Relaxed structures from a DFT study of these cases:
- an O vacancy with 2 N in place of 2 O beside it near the interface of amorphous Al2O3 on amorphous InGaZnO4
- an O vacancy near the interface of amorphous Al2O3 on amorphous InGaZnO4

They can include metastable forms and reference structures, such as a clean host or a free molecule. Learned potentials proposed many of the starting structures, and made any amorphous part.

A periodic cell (Al52Ga20In20N2O155Zn20, charge -2), relaxed in r2SCAN:
269
Lattice="11 0 0 0 11 0 0 0 25.6374" pbc="T T T"
O 7.587 9.498 0.211
O 0.308 9.933 0.2
Ga 8.303 3.797 0.314
In 2.561 3.957 0.502
Zn 6.985 0.281 0.734
Zn 3.575 0.595 0.727
O 5.731 7.172 0.669
In 9.436 9.114 1.043
Ga 5.663 5.274 1.131
O 8.956 5.381 1.078
In 3.581 7.534 1.07
O 1.404 7.741 1.111
O 5.838 3.234 1.187
O 3.815 5.421 1.241
In 10.964 6.162 1.204
O 9.108 2.692 1.564
O 3.347 9.841 1.575
O 0.401 0.978 1.718
O 3.098 2.248 1.687
Zn 0.011 2.906 1.652
Zn 1.472 9.653 1.842
O 0.967 4.481 2.168
O 5.812 0.352 2.346
O 8.79 10.644 2.41
O 9.716 7.585 2.503
Ga 5.831 2.18 2.644
O 6.36 5.494 2.895
Zn 8.457 5.879 2.954
Ga 10.367 0.313 3.079
O 4.256 7.719 3.064
Ga 2.891 2.096 3.499
Zn 8.896 2.909 3.483
O 0.403 9.748 3.494
In 4.249 9.908 3.489
O 1.077 6.729 3.677
O 7.237 2.099 3.828
O 4.646 2.72 3.985
Ga 1.325 4.891 3.99
Ga 10.76 7.987 4.001
O 2.902 0.399 4.145
In 7.362 10.942 4.114
O 9.491 4.577 4.154
In 6.025 7.341 4.197
Zn 5.122 4.706 4.284
Zn 2.895 7.111 4.314
O 1.613 3.032 4.377
O 6.029 9.39 4.373
O 10.122 1.475 4.478
O 3.224 5.189 4.631
O 7.967 6.919 4.757
Zn 1.596 10.246 5.039
O 2.932 8.868 5.109
O 8.738 10.05 5.446
Ga 5.708 2.451 5.677
Zn 0.073 2.997 5.659
O 10.653 8.126 5.803
O 6.412 0.803 5.887
N 6.328 4.227 5.893
O 0.811 4.95 5.903
In 8.33 4.99 5.86
O 5.024 6.915 6.053
In 9.744 0.54 6.454
In 2.707 4.127 6.475
In 8.574 8.18 6.509
O 4.036 2.394 6.655
Zn 0.08 6.476 6.845
O 0.812 10.766 6.751
In 3.827 8.33 6.934
O 9.602 2.674 6.994
Zn 2.633 0.96 7.153
O 1.39 2.575 7.21
Zn 5.562 5.439 7.246
N 9.163 6.229 7.379
O 4.061 10.415 7.366
O 1.716 7.655 7.623
In 6.277 10.811 7.67
O 6.961 8.826 7.758
Ga 0.776 9.262 7.87
O 8.378 0.398 8.105
O 3.954 4.602 8.157
In 8.044 2.499 8.485
O 6.033 1.942 8.587
Ga 4.327 2.73 8.569
O 10.112 9.071 8.69
In 0.136 3.137 8.817
Zn 8.363 5.609 9.021
O 3.245 1.21 9.15
O 6.162 5.917 9.111
O 4.23 8.281 9.062
Ga 3.814 10.203 9.27
O 1.917 9.771 9.354
O 9.215 3.868 9.601
Zn 2.23 7.577 9.56
In 6.344 8.104 9.613
O 10.816 1.231 9.656
O 5.602 10.451 9.869
O 1.676 3.896 9.997
In 9.297 10.867 9.952
Zn 1.535 0.549 10.081
Ga 4.709 5.25 10.154
Ga 9.989 7.91 10.181
O 8.287 7.136 10.324
O 4.547 3.375 10.398
O 0.496 6.931 10.431
Zn 6.029 1.339 10.544
O 7.994 1.462 10.581
O 3.236 6.373 10.696
Ga 2.861 2.976 11.171
O 9.812 9.382 11.36
In 1.25 5.332 11.586
O 2.133 1.385 11.702
In 9.137 2.809 11.668
O 3.385 9.331 11.8
O 5.469 5.902 11.869
Ga 4.243 7.484 11.91
Zn 7.541 6.252 11.986
O 5.902 8.471 11.984
O 10.907 3.696 12.138
O 5.189 1.221 12.268
Zn 5.054 10.311 12.279
O 8.14 4.509 12.433
O 2.837 4.209 12.524
O 10.112 1.131 12.841
Ga 0.944 1.27 13.079
Ga 9.81 8.905 13.131
Zn 4.387 4.904 13.332
O 8.317 7.714 13.274
Ga 2.306 9.1 13.3
O 0.576 8.242 13.447
O 3.312 7.315 13.475
Ga 5.909 2.031 13.704
O 0.614 5.552 13.679
O 7.762 2.175 13.841
Ga 6.696 8.434 13.764
Al 10.982 3.953 13.885
O 1.533 10.74 13.915
O 5.863 3.848 14.011
Al 7.757 4.034 14.078
O 6.286 10.191 14.067
O 0.998 2.594 14.346
O 9.512 9.905 14.627
Al 0.67 6.943 14.662
In 9.3 1.036 14.813
O 9.48 3.834 14.855
O 7.475 5.549 15.058
O 3.122 9.207 15.087
O 5.75 7.592 15.228
O 4.146 5.675 15.335
Al 3.679 7.487 15.297
O 5.322 1.435 15.4
O 10.236 7.206 15.635
Al 1.959 10.418 15.645
O 2.008 6.753 15.743
Al 6.202 10.916 15.667
Al 5.835 5.659 15.828
O 3.077 3.381 15.861
Al 8.666 6.462 16.046
Al 1.402 2.517 16.108
Al 2.507 5.041 16.109
Al 9.851 8.946 16.09
O 7.839 0.275 16.248
O 2.241 0.983 16.312
Al 4.6 2.736 16.434
O 0.714 4.252 16.395
O 8.207 8.208 16.38
O 0.492 9.643 16.388
O 10.542 1.861 16.454
Al 9.855 3.565 16.683
O 5.751 4.074 16.788
O 5.549 9.739 16.794
Al 6.521 8.195 16.93
O 8.079 2.782 17.233
O 8.93 5.122 17.206
O 3.987 7.665 17.293
O 6.641 6.367 17.378
Al 7.291 4.295 17.628
O 2.748 10.154 17.709
Al 7.91 1.133 17.79
O 4.299 1.908 17.948
O 2.615 5.216 17.88
Al 4.215 9.307 17.854
O 1.547 2.527 18.112
Al 1.006 9.569 18.098
Al 2.639 1.031 18.163
Al 2.772 6.881 18.343
O 10.291 3.473 18.533
Al 1.139 4.314 18.486
O 1.392 7.93 18.564
O 10.195 9.074 18.559
O 6.494 0.518 18.659
Al 10.899 1.78 18.702
O 6.759 8.488 18.713
O 9.335 0.794 18.771
O 0.105 5.739 18.839
O 0.872 0.18 18.861
Al 7.21 6.77 19.145
Al 9.465 5.024 19.221
O 7.472 4.715 19.339
O 8.944 6.815 19.346
Al 10.702 7.414 19.266
Al 5.121 1.488 19.491
O 4.571 9.333 19.637
Al 9.497 10.282 19.67
Al 6.397 9.952 19.8
O 3.343 0.858 19.911
O 3.475 6.756 19.963
O 1.848 4.264 20.297
O 5.957 6.373 20.345
O 0.446 1.893 20.492
O 5.994 2.783 20.46
O 8.007 10.163 20.522
Al 0.992 0.182 20.747
Al 6.156 4.608 20.789
Al 4.865 7.751 20.756
O 2.071 9.733 20.845
O 5.579 0.331 20.889
O 9.784 4.697 20.951
Al 2.946 5.459 21.027
O 0.124 7.452 20.989
Al 3.768 10.435 20.977
O 10.456 10.357 21.102
Al 1.312 3.028 21.449
O 6.226 8.758 21.459
O 4.374 4.557 21.612
Al 6.6 1.645 21.837
Al 0.078 5.771 21.819
Al 1.674 8.16 21.774
O 3.643 8.282 22.008
O 1.856 6.284 22.151
Al 7.597 9.612 22.154
O 8.266 2.337 22.254
O 7.189 4.857 22.3
Al 8.868 4.198 22.393
O 2.7 2.457 22.474
O 1.033 0.429 22.559
O 0.481 4.002 22.638
O 3.884 10.934 22.778
Al 4.145 3.372 22.917
Al 10.62 10.235 22.894
O 6.981 0.094 23.013
O 9.067 9.077 23.003
O 5.615 2.407 23.127
O 9.794 5.946 23.083
Al 2.493 0.872 23.322
O 0.769 8.834 23.264
O 5.03 6.434 23.562
Al 4.164 7.91 23.634
Al 6.58 5.755 23.721
Al 9.287 7.46 23.776
Al 5.358 10.825 23.781
Al 8.721 1.746 23.886
O 10.011 0.548 24.179
O 9.325 3.56 24.184
O 7.584 7.162 24.195
Al 0.108 3.966 24.331
O 5.38 9.112 24.26
O 4.051 3.47 24.68
O 2.841 8.057 24.746
O 2.183 0.589 24.986
Al 5.721 2.656 25.035
Al 1.056 8.393 25.009
O 6.688 4.59 25.087
O 5.207 0.825 25.24
O 7.511 1.963 25.178
O 0.983 5.187 25.213
O 10.277 7.678 25.225
Al 6.58 8.22 25.227
O 0.598 2.603 25.331
Al 0.467 0.768 25.503

A periodic cell (Al52Ga20In20N2O155Zn20, charge -1, net moment 1 μB), relaxed in r2SCAN:
269
Lattice="11 0 0 0 11 0 0 0 25.6374" pbc="T T T"
O 7.582 9.497 0.227
O 0.299 9.935 0.223
Ga 8.305 3.795 0.32
In 2.566 3.959 0.511
Zn 6.959 0.277 0.718
Zn 3.562 0.592 0.717
O 5.737 7.179 0.689
Ga 5.667 5.278 1.137
O 8.964 5.376 1.093
In 3.584 7.534 1.069
O 1.406 7.741 1.118
In 9.431 9.113 1.052
O 5.843 3.233 1.198
In 10.968 6.163 1.197
O 3.818 5.421 1.26
O 9.105 2.688 1.576
O 3.345 9.848 1.587
O 0.404 0.982 1.735
O 3.103 2.241 1.693
Zn 0.008 2.909 1.654
Zn 1.471 9.649 1.849
O 0.966 4.482 2.179
O 5.823 0.344 2.361
O 8.803 10.629 2.446
O 9.722 7.582 2.513
Ga 5.835 2.174 2.649
O 6.364 5.498 2.909
Zn 8.466 5.878 2.957
Ga 10.378 0.313 3.095
O 4.263 7.726 3.068
Ga 2.899 2.089 3.502
Zn 8.89 2.905 3.487
O 0.412 9.746 3.51
In 4.255 9.91 3.492
O 1.082 6.725 3.698
O 7.234 2.095 3.847
O 4.655 2.715 3.995
Ga 1.331 4.886 3.995
Ga 10.767 7.986 4.006
In 7.371 10.934 4.123
O 2.917 0.401 4.175
O 9.489 4.566 4.171
In 6.032 7.349 4.192
Zn 5.129 4.702 4.288
Zn 2.903 7.106 4.308
O 1.629 3.029 4.39
O 6.024 9.397 4.407
O 10.127 1.466 4.506
O 3.232 5.185 4.639
O 7.97 6.925 4.765
Zn 1.605 10.24 5.046
O 2.933 8.858 5.116
O 8.738 10.042 5.472
Ga 5.731 2.443 5.676
Zn 0.073 2.984 5.659
O 10.653 8.116 5.811
O 6.468 0.815 5.921
N 6.336 4.222 5.905
O 0.814 4.931 5.913
In 8.322 5.003 5.858
O 5.037 6.907 6.05
In 9.749 0.523 6.478
In 2.716 4.096 6.463
In 8.584 8.17 6.523
O 4.06 2.377 6.661
Zn 0.086 6.463 6.838
O 0.812 10.752 6.756
In 3.836 8.315 6.929
O 9.613 2.65 7.027
Zn 2.661 0.945 7.145
O 1.401 2.553 7.21
Zn 5.555 5.431 7.25
N 9.171 6.213 7.386
O 4.081 10.395 7.355
O 1.719 7.64 7.621
In 6.296 10.785 7.67
O 6.975 8.799 7.768
Ga 0.782 9.248 7.872
O 8.395 0.365 8.137
O 3.947 4.59 8.145
In 8.071 2.46 8.528
O 6.06 1.96 8.612
Ga 4.342 2.724 8.576
O 10.121 9.064 8.696
In 0.137 3.122 8.808
Zn 8.376 5.605 9.034
O 3.279 1.183 9.134
O 6.16 5.903 9.115
O 4.243 8.263 9.053
O 1.934 9.752 9.343
Ga 3.834 10.18 9.262
O 10.849 1.201 9.607
O 9.219 3.861 9.607
Zn 2.221 7.543 9.553
In 6.343 8.09 9.623
O 5.641 10.428 9.824
O 1.635 3.903 10.01
In 9.332 10.873 9.989
Zn 1.571 0.541 10.055
Ga 4.703 5.249 10.164
Ga 9.984 7.906 10.186
O 8.277 7.139 10.32
O 4.515 3.382 10.398
O 0.476 6.907 10.416
Zn 6.052 1.293 10.546
O 8.02 1.461 10.591
O 3.233 6.369 10.69
Ga 2.837 2.997 11.183
O 9.794 9.371 11.362
In 1.18 5.311 11.612
O 2.131 1.387 11.674
In 9.137 2.801 11.736
O 3.393 9.334 11.781
O 5.462 5.903 11.87
Ga 4.24 7.481 11.901
Zn 7.538 6.267 12.001
O 5.906 8.469 11.964
O 5.186 1.209 12.246
O 10.909 3.657 12.238
Zn 5.03 10.304 12.335
O 8.123 4.521 12.418
O 2.81 4.226 12.536
O 10.091 1.052 12.796
Ga 0.92 1.244 13.03
Ga 9.807 8.933 13.15
Zn 4.372 4.908 13.34
O 8.316 7.732 13.271
Ga 2.306 9.092 13.286
O 0.565 8.257 13.434
O 3.305 7.324 13.462
Ga 5.902 2.032 13.681
O 0.556 5.589 13.655
O 7.759 2.168 13.771
Ga 6.693 8.433 13.764
O 1.547 10.732 13.881
O 5.857 3.845 14
Al 0.035 3.962 14.027
Al 7.745 4.038 14.065
O 6.264 10.187 14.059
O 0.986 2.502 14.333
Al 0.65 6.965 14.658
O 9.509 9.921 14.652
In 9.301 1.055 14.8
O 9.435 3.771 14.85
O 7.475 5.559 15.044
O 3.133 9.214 15.074
O 5.744 7.592 15.219
O 4.138 5.678 15.322
Al 3.671 7.491 15.291
O 5.316 1.442 15.377
O 10.229 7.227 15.648
Al 1.964 10.426 15.614
O 2 6.764 15.722
Al 6.19 10.922 15.661
O 3.077 3.385 15.836
Al 5.83 5.668 15.816
Al 8.655 6.482 16.045
Al 1.414 2.508 16.08
O 0.675 4.252 16.119
Al 2.47 5.038 16.073
Al 9.852 8.964 16.127
O 7.824 0.308 16.229
O 2.253 0.979 16.305
Al 4.6 2.748 16.415
O 8.194 8.226 16.374
O 0.511 9.65 16.369
O 10.544 1.859 16.488
Al 9.838 3.568 16.67
O 5.753 4.083 16.772
O 5.544 9.741 16.789
Al 6.516 8.2 16.928
O 8.081 2.8 17.249
O 8.936 5.136 17.194
O 3.976 7.658 17.288
O 6.646 6.37 17.368
Al 7.287 4.318 17.623
O 2.76 10.162 17.715
Al 7.9 1.145 17.783
O 2.541 5.209 17.849
O 4.305 1.925 17.935
Al 4.215 9.3 17.853
Al 2.647 1.044 18.147
O 1.553 2.568 18.065
Al 1.022 9.583 18.076
Al 2.751 6.872 18.33
O 10.326 3.505 18.505
O 10.187 9.091 18.517
Al 10.894 1.782 18.636
Al 1.162 4.302 18.617
O 1.386 7.943 18.558
O 6.489 0.524 18.653
O 6.745 8.489 18.711
O 0.877 0.198 18.831
O 9.328 0.804 18.759
O 0.124 5.744 18.874
Al 7.209 6.776 19.145
Al 9.466 5.041 19.212
O 7.476 4.736 19.334
O 8.949 6.832 19.326
Al 10.704 7.432 19.26
Al 5.124 1.507 19.482
O 4.564 9.34 19.639
Al 9.49 10.29 19.651
Al 6.391 9.96 19.797
O 3.341 0.886 19.899
O 3.468 6.739 19.946
O 1.878 4.248 20.335
O 5.956 6.382 20.348
O 0.454 1.915 20.449
O 5.996 2.798 20.46
O 8.005 10.162 20.512
Al 0.989 0.201 20.72
Al 4.855 7.759 20.746
Al 6.159 4.62 20.797
O 2.077 9.755 20.846
O 5.574 0.346 20.884
O 9.778 4.71 20.944
O 0.116 7.479 20.988
Al 3.769 10.467 20.96
Al 2.954 5.473 21.055
O 10.46 10.364 21.079
Al 1.303 3.006 21.475
O 6.214 8.77 21.46
O 4.38 4.572 21.636
Al 6.6 1.656 21.837
Al 0.063 5.789 21.813
Al 1.67 8.177 21.773
O 3.628 8.251 22.007
Al 7.594 9.617 22.146
O 1.834 6.288 22.151
O 8.269 2.345 22.26
O 7.192 4.864 22.308
Al 8.875 4.204 22.396
O 1.018 0.468 22.535
O 2.7 2.462 22.494
O 0.452 3.991 22.64
O 3.878 10.933 22.772
Al 4.147 3.377 22.931
Al 10.617 10.251 22.876
O 6.979 0.099 23.009
O 9.067 9.086 22.995
O 5.616 2.41 23.134
O 9.789 5.955 23.082
Al 2.483 0.866 23.317
O 0.773 8.862 23.267
O 5.031 6.437 23.6
Al 4.161 7.912 23.636
Al 6.583 5.758 23.731
Al 9.284 7.471 23.775
Al 5.354 10.828 23.773
Al 8.718 1.748 23.89
O 10.012 0.551 24.181
O 9.321 3.564 24.201
O 7.586 7.168 24.203
Al 0.108 3.96 24.337
O 5.376 9.117 24.264
O 4.056 3.472 24.695
O 2.839 8.066 24.752
O 2.168 0.573 24.981
Al 5.723 2.657 25.042
Al 1.054 8.407 25.012
O 6.692 4.596 25.103
O 5.202 0.823 25.242
O 7.508 1.961 25.185
O 0.988 5.18 25.217
O 10.279 7.684 25.225
Al 6.575 8.222 25.231
O 0.598 2.6 25.343
Al 0.458 0.766 25.511

A periodic cell (Al52Ga20In20N2O155Zn20), relaxed in r2SCAN:
269
Lattice="11 0 0 0 11 0 0 0 25.6374" pbc="T T T"
O 7.557 9.499 0.238
O 0.322 9.914 0.227
Ga 8.318 3.736 0.339
In 2.538 3.904 0.507
Zn 3.581 0.572 0.748
O 5.715 7.176 0.693
Zn 6.989 0.29 0.765
Ga 5.779 5.284 1.034
In 9.42 9.128 1.014
O 8.95 5.331 1.14
In 3.588 7.509 1.097
O 5.902 3.226 1.182
In 10.958 6.155 1.228
O 1.419 7.719 1.153
O 3.886 5.299 1.405
O 9.088 2.651 1.647
O 0.409 0.966 1.727
O 3.134 2.226 1.734
Zn 10.996 2.89 1.655
O 3.372 9.835 1.66
Zn 1.478 9.638 1.851
O 0.942 4.465 2.181
O 8.774 10.64 2.436
O 5.903 0.417 2.451
O 9.632 7.624 2.496
Ga 5.883 2.255 2.691
O 6.301 5.444 2.886
Zn 8.46 5.885 2.966
Ga 10.36 0.303 3.069
O 4.176 7.591 3.116
Zn 4.367 4.819 3.319
Ga 2.917 2.074 3.546
O 0.406 9.748 3.509
Zn 8.952 2.906 3.561
In 4.251 9.834 3.569
O 0.877 6.689 3.687
O 7.206 2.289 3.981
O 4.648 2.898 3.963
Ga 10.645 8.03 4.004
O 9.73 4.577 4.147
Ga 0.963 4.839 4.072
In 7.331 10.89 4.122
In 5.987 7.171 4.23
O 2.981 0.405 4.272
O 1.56 2.987 4.335
Zn 2.671 7.117 4.274
O 6.058 9.244 4.314
O 10.09 1.412 4.504
O 3.012 5.219 4.593
O 7.973 6.777 4.775
O 2.929 8.82 5.128
Zn 1.603 10.223 5.051
O 8.701 9.994 5.456
Ga 5.895 2.549 5.6
Zn 0.263 2.757 5.734
O 6.36 0.769 5.825
O 10.629 8.123 5.807
In 8.604 4.985 5.905
O 0.8 4.893 6.037
O 5.076 6.751 6.098
In 2.781 4.15 6.446
In 9.739 0.458 6.471
O 4.196 2.466 6.597
N 6.905 3.878 6.59
In 8.589 8.146 6.567
O 0.778 10.743 6.718
Zn 0.161 6.515 6.907
In 3.882 8.23 6.917
O 9.799 2.6 7.009
Zn 2.848 0.966 7.061
O 1.578 2.513 7.23
Zn 5.726 5.333 7.289
O 4.094 10.352 7.297
N 9.254 6.26 7.462
O 1.729 7.676 7.605
In 6.303 10.811 7.641
O 6.975 8.811 7.756
Ga 0.798 9.291 7.879
O 8.36 0.488 8.067
O 4.024 4.611 8.11
In 7.915 2.653 8.153
Ga 4.386 2.726 8.56
O 10.105 9.121 8.65
O 6.034 1.856 8.671
In 0.131 3.064 8.774
O 4.243 8.248 9.015
O 3.333 1.147 9.104
Zn 8.393 5.61 9.08
O 6.189 5.941 9.167
Ga 3.859 10.175 9.214
O 1.957 9.751 9.334
O 10.91 1.148 9.544
O 9.114 3.778 9.498
Zn 2.234 7.603 9.559
In 6.34 8.124 9.639
O 5.67 10.351 9.786
O 1.62 3.92 9.936
In 9.316 10.933 9.922
Zn 1.626 0.542 10.063
Ga 4.708 5.275 10.171
Ga 9.976 7.955 10.15
O 8.283 7.181 10.313
O 4.499 3.414 10.366
O 0.469 6.953 10.363
Zn 6.095 1.218 10.552
O 8.012 1.336 10.692
O 3.225 6.397 10.677
Ga 2.825 3.029 11.139
O 9.8 9.421 11.312
In 1.194 5.357 11.546
O 2.13 1.429 11.67
In 9.071 2.799 11.653
O 3.378 9.348 11.789
O 5.443 5.918 11.879
Ga 4.23 7.491 11.919
Zn 7.514 6.284 11.999
O 5.892 8.48 11.957
O 10.846 3.719 12.069
O 5.184 1.21 12.232
O 8.107 4.529 12.387
Zn 4.998 10.314 12.381
O 2.796 4.266 12.475
O 10.123 1.15 12.816
Ga 0.947 1.289 13.063
Ga 9.799 8.943 13.09
O 8.305 7.749 13.23
Ga 2.286 9.112 13.293
Zn 4.34 4.91 13.354
O 0.555 8.26 13.401
O 3.282 7.333 13.464
O 0.557 5.575 13.615
Ga 5.899 2.041 13.67
O 7.755 2.197 13.788
Al 10.942 3.966 13.826
Ga 6.691 8.445 13.765
O 1.535 10.761 13.897
O 5.841 3.854 13.969
Al 7.734 4.059 14.048
O 6.246 10.196 14.06
O 1.002 2.642 14.298
Al 0.645 6.951 14.62
O 9.493 9.928 14.586
In 9.286 1.06 14.785
O 9.459 3.856 14.819
O 7.456 5.577 15.025
O 3.104 9.221 15.073
O 5.738 7.614 15.214
O 4.136 5.694 15.321
Al 3.654 7.502 15.295
O 5.31 1.453 15.368
O 10.214 7.223 15.591
Al 1.947 10.436 15.641
O 1.981 6.755 15.704
Al 6.183 10.935 15.664
O 3.067 3.4 15.84
Al 5.826 5.689 15.825
Al 8.652 6.475 16.031
Al 9.838 8.962 16.043
Al 1.383 2.535 16.075
Al 2.486 5.054 16.103
O 7.826 0.29 16.226
O 2.229 1.006 16.292
O 10.532 1.88 16.395
Al 4.592 2.756 16.413
O 0.702 4.266 16.387
O 8.198 8.231 16.357
O 0.47 9.661 16.375
Al 9.848 3.577 16.661
O 5.751 4.093 16.762
O 5.536 9.757 16.795
Al 6.52 8.22 16.928
O 8.078 2.789 17.215
O 8.92 5.133 17.185
O 3.964 7.68 17.28
O 6.638 6.393 17.365
Al 7.288 4.298 17.614
O 2.733 10.173 17.69
Al 7.917 1.141 17.775
O 4.302 1.923 17.93
O 2.604 5.23 17.871
Al 4.198 9.32 17.851
Al 2.635 1.051 18.147
O 1.533 2.535 18.108
Al 0.984 9.58 18.089
Al 2.763 6.891 18.346
O 10.282 3.479 18.524
Al 1.133 4.322 18.479
O 1.389 7.947 18.567
O 10.195 9.084 18.579
O 6.501 0.534 18.658
Al 10.902 1.794 18.732
O 6.758 8.503 18.713
O 9.34 0.806 18.766
O 0.106 5.747 18.849
O 0.869 0.185 18.875
Al 7.208 6.782 19.138
Al 9.463 5.031 19.216
O 7.463 4.723 19.326
O 8.942 6.819 19.346
Al 10.699 7.426 19.271
Al 5.126 1.509 19.478
O 4.568 9.347 19.64
Al 9.501 10.296 19.675
Al 6.401 9.97 19.792
O 3.35 0.882 19.9
O 3.474 6.762 19.961
O 1.857 4.264 20.302
O 5.962 6.387 20.353
O 0.451 1.895 20.514
O 5.991 2.796 20.475
O 8.008 10.175 20.527
Al 4.861 7.766 20.75
Al 0.996 0.181 20.758
Al 6.164 4.62 20.781
O 5.581 0.347 20.892
O 2.094 9.746 20.877
O 9.783 4.703 20.951
Al 2.95 5.464 21.029
O 0.126 7.46 21
Al 3.781 10.475 20.966
O 10.458 10.36 21.116
Al 1.325 3.033 21.458
O 6.218 8.77 21.479
O 4.382 4.578 21.641
Al 6.597 1.654 21.839
Al 0.078 5.771 21.81
Al 1.686 8.153 21.776
O 3.64 8.235 22.03
O 1.851 6.272 22.159
Al 7.604 9.616 22.152
O 8.271 2.34 22.272
O 7.204 4.856 22.299
Al 8.885 4.188 22.393
O 2.704 2.465 22.509
O 1.033 0.426 22.585
O 0.466 3.989 22.646
O 3.895 10.937 22.788
Al 4.151 3.386 22.938
Al 10.631 10.222 22.899
O 6.993 0.098 23.031
O 9.072 9.077 23.021
O 9.807 5.932 23.103
O 5.616 2.404 23.155
Al 2.5 0.866 23.332
O 0.78 8.819 23.288
Al 4.164 7.89 23.649
Al 6.61 5.761 23.703
O 5.044 6.418 23.66
Al 9.303 7.455 23.778
Al 5.367 10.816 23.787
Al 8.725 1.725 23.888
O 10.02 0.536 24.216
O 9.337 3.543 24.226
O 7.599 7.165 24.219
Al 0.116 3.972 24.337
O 5.364 9.107 24.28
O 4.068 3.481 24.72
O 2.854 8.023 24.793
O 2.2 0.579 25.009
Al 5.726 2.62 25.042
Al 1.062 8.368 25.023
O 6.732 4.611 25.09
O 7.527 1.956 25.199
O 1.005 5.183 25.237
O 10.285 7.658 25.248
Al 6.569 8.218 25.225
O 5.222 0.801 25.277
O 0.625 2.607 25.353
Al 0.476 0.756 25.503
